Relaxed surfaces of Ir3Sn2O10 (Cmmm)

Miller indices refer to the conventional cell with roughly a = 32.4 Å, b = 6.5 Å, c = 3.2 Å. A slab's termination, or an adsorbate's site, needn't be the most stable one. Unless it was free, the lattice is the bulk crystal's, which may come from another functional.

A (100) slab (6 Ir, 20 O and 4 Sn atoms), relaxed in RPBE:
30
Lattice="3.2181 0 0 0 6.6212 0 0 0 30.1471" pbc="T T F"
O 0 0 7.099
Sn 1.609 0 8.297
O 1.609 2.081 8.323
O 1.609 4.54 8.323
Sn 0 3.311 8.646
O 0 0 9.809
O 0 3.311 10.666
Ir 0 0 11.823
O 1.609 1.271 11.84
O 1.609 5.35 11.84
Ir 1.609 3.311 11.905
O 0 3.311 13.116
O 0 0 13.84
Ir 1.609 0 15.074
O 1.609 2.041 15.074
Ir 0 3.311 15.074
O 1.609 4.58 15.074
O 0 0 16.307
O 0 3.311 17.031
Ir 1.609 3.311 18.243
Ir 0 0 18.325
O 1.609 1.271 18.307
O 1.609 5.35 18.307
O 0 3.311 19.481
O 0 0 20.338
Sn 0 3.311 21.501
O 1.609 2.081 21.824
O 1.609 4.54 21.824
Sn 1.609 0 21.85
O 0 0 23.048

A (100) slab with O2H added as an adsorbate (1 H, 12 Ir, 42 O and 8 Sn atoms), relaxed in RPBE with the first 34 atoms held:
63
Lattice="6.4362 0 0 0 6.6212 0 0 0 30.1471" pbc="T T F"
O 0 0 5.849
O 3.218 0 5.849
Sn 1.609 0 7.047
Sn 4.827 0 7.047
O 1.609 2.081 7.073
O 4.827 2.081 7.073
O 1.609 4.54 7.073
O 4.827 4.54 7.073
Sn 0 3.311 7.396
Sn 3.218 3.311 7.396
O 0 0 8.559
O 3.218 0 8.559
O 0 3.311 9.416
O 3.218 3.311 9.416
Ir 0 0 10.573
Ir 3.218 0 10.573
O 1.609 1.271 10.59
O 4.827 1.271 10.59
O 1.609 5.35 10.59
O 4.827 5.35 10.59
Ir 1.609 3.311 10.655
Ir 4.827 3.311 10.655
O 0 3.311 11.866
O 3.218 3.311 11.866
O 0 0 12.59
O 3.218 0 12.59
Ir 1.609 0 13.824
Ir 4.827 0 13.824
O 1.609 2.041 13.824
O 4.827 2.041 13.824
Ir 0 3.311 13.824
Ir 3.218 3.311 13.824
O 1.609 4.58 13.824
O 4.827 4.58 13.824
O 0.003 0.006 15.051
O 3.215 0.007 15.05
O 0.004 3.302 15.79
O 3.213 3.303 15.791
O 4.826 1.267 17.034
Ir 1.618 3.311 17.022
Ir 4.818 3.31 17.006
O 1.611 5.349 17.029
O 4.827 5.346 17.002
O 1.613 1.264 17.055
Ir 3.223 6.615 17.06
Ir 6.434 6.615 17.059
O 3.242 3.336 18.237
O 6.413 3.33 18.213
O 3.268 6.549 19.006
O 6.4 6.563 19.018
O 1.626 1.996 20.029
O 1.586 4.576 20.212
Sn 0.034 3.256 20.324
O 4.83 2.039 20.405
Sn 3.18 3.281 20.537
Sn 1.626 6.607 20.486
O 4.868 4.517 20.649
Sn 4.851 6.596 20.604
O 3.2 0.025 21.72
O 0.064 0.149 21.745
O 1.027 3.047 22.54
O 2.504 3.2 22.536
H 0.931 2.094 22.779

A (100) slab (12 Ir, 40 O and 8 Sn atoms), relaxed in RPBE with the first 34 atoms held:
60
Lattice="6.4362 0 0 0 6.6212 0 0 0 30.1471" pbc="T T F"
O 0 0 5.849
O 3.218 0 5.849
Sn 1.609 0 7.047
Sn 4.827 0 7.047
O 1.609 2.081 7.073
O 4.827 2.081 7.073
O 1.609 4.54 7.073
O 4.827 4.54 7.073
Sn 0 3.311 7.396
Sn 3.218 3.311 7.396
O 0 0 8.559
O 3.218 0 8.559
O 0 3.311 9.416
O 3.218 3.311 9.416
Ir 0 0 10.573
Ir 3.218 0 10.573
O 1.609 1.271 10.59
O 4.827 1.271 10.59
O 1.609 5.35 10.59
O 4.827 5.35 10.59
Ir 1.609 3.311 10.655
Ir 4.827 3.311 10.655
O 0 3.311 11.866
O 3.218 3.311 11.866
O 0 0 12.59
O 3.218 0 12.59
Ir 1.609 0 13.824
Ir 4.827 0 13.824
O 1.609 2.041 13.824
O 4.827 2.041 13.824
Ir 0 3.311 13.824
Ir 3.218 3.311 13.824
O 1.609 4.58 13.824
O 4.827 4.58 13.824
O 0 0.005 15.056
O 3.218 0.006 15.056
O 0 3.306 15.781
O 3.218 3.307 15.78
Ir 1.609 3.315 16.992
Ir 4.827 3.315 16.992
O 1.609 5.352 17.047
O 4.827 5.352 17.048
Ir 0 0 17.074
Ir 3.218 -0.001 17.074
O 1.609 1.273 17.066
O 4.827 1.272 17.067
O 0 3.335 18.23
O 3.218 3.333 18.229
O 0.001 6.589 19.089
O 3.216 6.581 19.089
Sn 3.217 3.331 20.25
Sn 6.435 3.316 20.251
O 1.613 2.083 20.507
O 4.822 2.082 20.498
Sn 1.608 0.007 20.604
Sn 4.826 0.006 20.597
O 1.604 4.542 20.636
O 4.831 4.541 20.641
O 3.219 0.043 21.798
O 6.433 0.058 21.798
